Relaxed surfaces of Hf2GaC (P63/mmc)

Miller indices refer to the conventional cell with roughly a = 3.3 Å, c = 14.1 Å. A slab's termination, or an adsorbate's site, needn't be the most stable one. Unless it was free, the lattice is the bulk crystal's, which may come from another functional.

A (10-10) slab with H added as an adsorbate (16 C, 16 Ga, 1 H and 32 Hf atoms), relaxed in r2SCAN with the first 32 atoms held:
65
Lattice="6.5572 0 0 0 13.9287 0 0 0 27.3039" pbc="T T F"
Ga 1.639 3.482 6.691
Ga 4.918 3.482 6.691
Hf 0 1.214 7.308
Hf 3.279 1.214 7.308
Hf 0 5.75 7.308
Hf 3.279 5.75 7.308
C 1.639 7.008 8.116
C 4.918 7.008 8.116
C 1.639 13.885 8.116
C 4.918 13.885 8.116
Ga 0 3.482 9.065
Ga 3.279 3.482 9.065
Hf 0 8.206 9.133
Hf 3.279 8.206 9.133
Hf 0 12.687 9.133
Hf 3.279 12.687 9.133
Hf 1.639 1.286 10.05
Hf 4.918 1.286 10.05
Hf 1.639 5.678 10.05
Hf 4.918 5.678 10.05
Ga 1.639 10.447 10.074
Ga 4.918 10.447 10.074
C 0 0.013 10.978
C 3.279 0.013 10.978
C 0 6.951 10.978
C 3.279 6.951 10.978
Hf 1.639 8.193 11.92
Hf 4.918 8.193 11.92
Hf 1.639 12.7 11.92
Hf 4.918 12.7 11.92
Ga 1.639 3.482 12.03
Ga 4.918 3.482 12.03
Ga 0 10.448 12.739
Ga 3.279 10.441 12.736
Hf 0 1.224 12.886
Hf 3.279 1.231 12.875
Hf 0 5.737 12.88
Hf 3.279 5.734 12.877
C 1.636 6.978 13.83
C 4.921 6.979 13.83
C 1.635 13.916 13.822
C 4.922 13.916 13.822
Ga 0 3.489 14.703
Ga 3.279 3.476 14.697
Hf 3.279 12.669 14.741
Hf 3.279 8.217 14.779
Hf 0 8.271 14.76
Hf 0 12.62 14.774
Hf 1.632 1.243 15.672
Hf 4.926 1.243 15.672
Hf 1.645 5.725 15.676
Hf 4.912 5.725 15.676
Ga 1.769 10.432 15.679
Ga 4.789 10.432 15.68
C 0 6.886 16.611
C 0 0.077 16.715
C 3.279 0.058 16.677
C 3.278 6.906 16.709
Hf 1.649 12.713 17.479
Hf 4.908 12.713 17.479
Hf 1.568 8.148 17.572
Hf 4.989 8.148 17.572
Ga 0 10.505 17.668
Ga 3.278 10.424 18.135
H 0 8.035 18.904

A (10-10) slab with H added as an adsorbate (16 C, 16 Ga, 1 H and 32 Hf atoms), relaxed in r2SCAN with the first 32 atoms held:
65
Lattice="6.5572 0 0 0 13.9287 0 0 0 27.3039" pbc="T T F"
Ga 1.639 3.482 6.691
Ga 4.918 3.482 6.691
Hf 0 1.214 7.308
Hf 3.279 1.214 7.308
Hf 0 5.75 7.308
Hf 3.279 5.75 7.308
C 1.639 7.008 8.116
C 4.918 7.008 8.116
C 1.639 13.885 8.116
C 4.918 13.885 8.116
Ga 0 3.482 9.065
Ga 3.279 3.482 9.065
Hf 0 8.206 9.133
Hf 3.279 8.206 9.133
Hf 0 12.687 9.133
Hf 3.279 12.687 9.133
Hf 1.639 1.286 10.05
Hf 4.918 1.286 10.05
Hf 1.639 5.678 10.05
Hf 4.918 5.678 10.05
Ga 1.639 10.447 10.074
Ga 4.918 10.447 10.074
C 0 0.013 10.978
C 3.279 0.013 10.978
C 0 6.951 10.978
C 3.279 6.951 10.978
Hf 1.639 8.193 11.92
Hf 4.918 8.193 11.92
Hf 1.639 12.7 11.92
Hf 4.918 12.7 11.92
Ga 1.639 3.482 12.03
Ga 4.918 3.482 12.03
Ga 3.283 10.447 12.717
Ga 6.553 10.447 12.717
Hf 0 1.227 12.883
Hf 3.278 1.227 12.883
Hf 0.001 5.735 12.88
Hf 3.278 5.735 12.88
C 1.639 6.986 13.838
C 4.918 6.986 13.83
C 1.639 13.91 13.824
C 4.918 13.909 13.824
Ga 3.281 3.481 14.707
Ga 6.555 3.481 14.707
Hf 3.282 8.253 14.755
Hf 6.554 8.253 14.755
Hf 0.002 12.638 14.757
Hf 3.277 12.638 14.757
Hf 1.639 1.239 15.669
Hf 4.918 1.237 15.67
Hf 1.639 5.725 15.662
Hf 4.918 5.723 15.67
Ga 1.639 10.428 15.715
Ga 4.918 10.436 15.722
C 3.28 0.052 16.694
C 6.556 0.052 16.694
C 3.286 6.931 16.669
C 6.55 6.931 16.669
Hf 4.918 8.155 17.529
Hf 1.639 12.72 17.492
Hf 4.918 12.71 17.489
Hf 1.639 8.089 17.655
Ga 0.006 10.448 17.971
Ga 3.273 10.448 17.971
H 1.639 7.557 19.458

A (10-10) slab with N added as an adsorbate (16 C, 16 Ga, 32 Hf and 1 N atoms), relaxed in r2SCAN with the first 32 atoms held:
65
Lattice="6.5572 0 0 0 13.9287 0 0 0 27.3039" pbc="T T F"
Ga 1.639 3.482 6.691
Ga 4.918 3.482 6.691
Hf 0 1.214 7.308
Hf 3.279 1.214 7.308
Hf 0 5.75 7.308
Hf 3.279 5.75 7.308
C 1.639 7.008 8.116
C 4.918 7.008 8.116
C 1.639 13.885 8.116
C 4.918 13.885 8.116
Ga 0 3.482 9.065
Ga 3.279 3.482 9.065
Hf 0 8.206 9.133
Hf 3.279 8.206 9.133
Hf 0 12.687 9.133
Hf 3.279 12.687 9.133
Hf 1.639 1.286 10.05
Hf 4.918 1.286 10.05
Hf 1.639 5.678 10.05
Hf 4.918 5.678 10.05
Ga 1.639 10.447 10.074
Ga 4.918 10.447 10.074
C 0 0.013 10.978
C 3.279 0.013 10.978
C 0 6.951 10.978
C 3.279 6.951 10.978
Hf 1.639 8.193 11.92
Hf 4.918 8.193 11.92
Hf 1.639 12.7 11.92
Hf 4.918 12.7 11.92
Ga 1.639 3.482 12.03
Ga 4.918 3.482 12.03
Ga 3.279 10.443 12.738
Ga 0 10.45 12.69
Hf 0 1.23 12.884
Hf 3.279 1.22 12.889
Hf 0 5.735 12.874
Hf 3.279 5.743 12.884
C 1.651 6.988 13.84
C 4.906 6.988 13.84
C 1.645 13.906 13.823
C 4.912 13.906 13.823
Ga 0 3.488 14.711
Ga 3.279 3.48 14.691
Hf 0 8.241 14.715
Hf 0 12.657 14.749
Hf 3.279 8.269 14.792
Hf 3.279 12.613 14.779
Hf 1.646 1.24 15.668
Hf 4.911 1.24 15.668
Hf 1.648 5.739 15.689
Hf 4.909 5.739 15.689
Ga 1.477 10.438 15.777
Ga 5.08 10.438 15.776
C 0 6.926 16.588
C 0 0.039 16.68
C 3.278 0.081 16.72
C 3.279 6.88 16.698
Hf 1.644 12.735 17.48
Hf 4.914 12.735 17.48
Hf 1.548 8.198 17.596
Hf 5.01 8.198 17.596
Ga 3.279 10.464 17.83
Ga 6.556 10.644 18.49
N 0 8.775 18.799

A (10-10) slab (16 C, 16 Ga and 32 Hf atoms), relaxed in r2SCAN with the first 32 atoms held:
64
Lattice="6.5572 0 0 0 13.9287 0 0 0 27.3039" pbc="T T F"
Ga 1.639 3.482 6.691
Ga 4.918 3.482 6.691
Hf 0 1.214 7.308
Hf 3.279 1.214 7.308
Hf 0 5.75 7.308
Hf 3.279 5.75 7.308
C 1.639 7.008 8.116
C 4.918 7.008 8.116
C 1.639 13.885 8.116
C 4.918 13.885 8.116
Ga 0 3.482 9.065
Ga 3.279 3.482 9.065
Hf 0 8.206 9.133
Hf 3.279 8.206 9.133
Hf 0 12.687 9.133
Hf 3.279 12.687 9.133
Hf 1.639 1.286 10.05
Hf 4.918 1.286 10.05
Hf 1.639 5.678 10.05
Hf 4.918 5.678 10.05
Ga 1.639 10.447 10.074
Ga 4.918 10.447 10.074
C 0 0.013 10.978
C 3.279 0.013 10.978
C 0 6.951 10.978
C 3.279 6.951 10.978
Hf 1.639 8.193 11.92
Hf 4.918 8.193 11.92
Hf 1.639 12.7 11.92
Hf 4.918 12.7 11.92
Ga 1.639 3.482 12.03
Ga 4.918 3.482 12.03
Ga 0 10.447 12.721
Ga 3.279 10.447 12.749
Hf 0 1.228 12.884
Hf 3.279 1.228 12.884
Hf 0 5.736 12.884
Hf 3.279 5.736 12.884
C 1.639 6.981 13.826
C 4.918 6.981 13.826
C 1.639 13.912 13.826
C 4.918 13.912 13.826
Ga 0 3.482 14.711
Ga 3.279 3.482 14.711
Hf 0 8.256 14.753
Hf 3.279 8.255 14.754
Hf 0 12.637 14.753
Hf 3.279 12.638 14.755
Hf 1.64 1.24 15.671
Hf 4.917 1.24 15.672
Hf 1.64 5.724 15.672
Hf 4.917 5.724 15.672
Ga 1.643 10.446 15.751
Ga 4.914 10.446 15.751
C 0 0.043 16.684
C 3.278 0.046 16.688
C 0 6.921 16.684
C 3.279 6.919 16.688
Hf 1.639 8.183 17.496
Hf 4.919 8.183 17.496
Hf 1.639 12.71 17.495
Hf 4.919 12.71 17.495
Ga 3.279 10.446 18.098
Ga 6.556 10.447 18.098
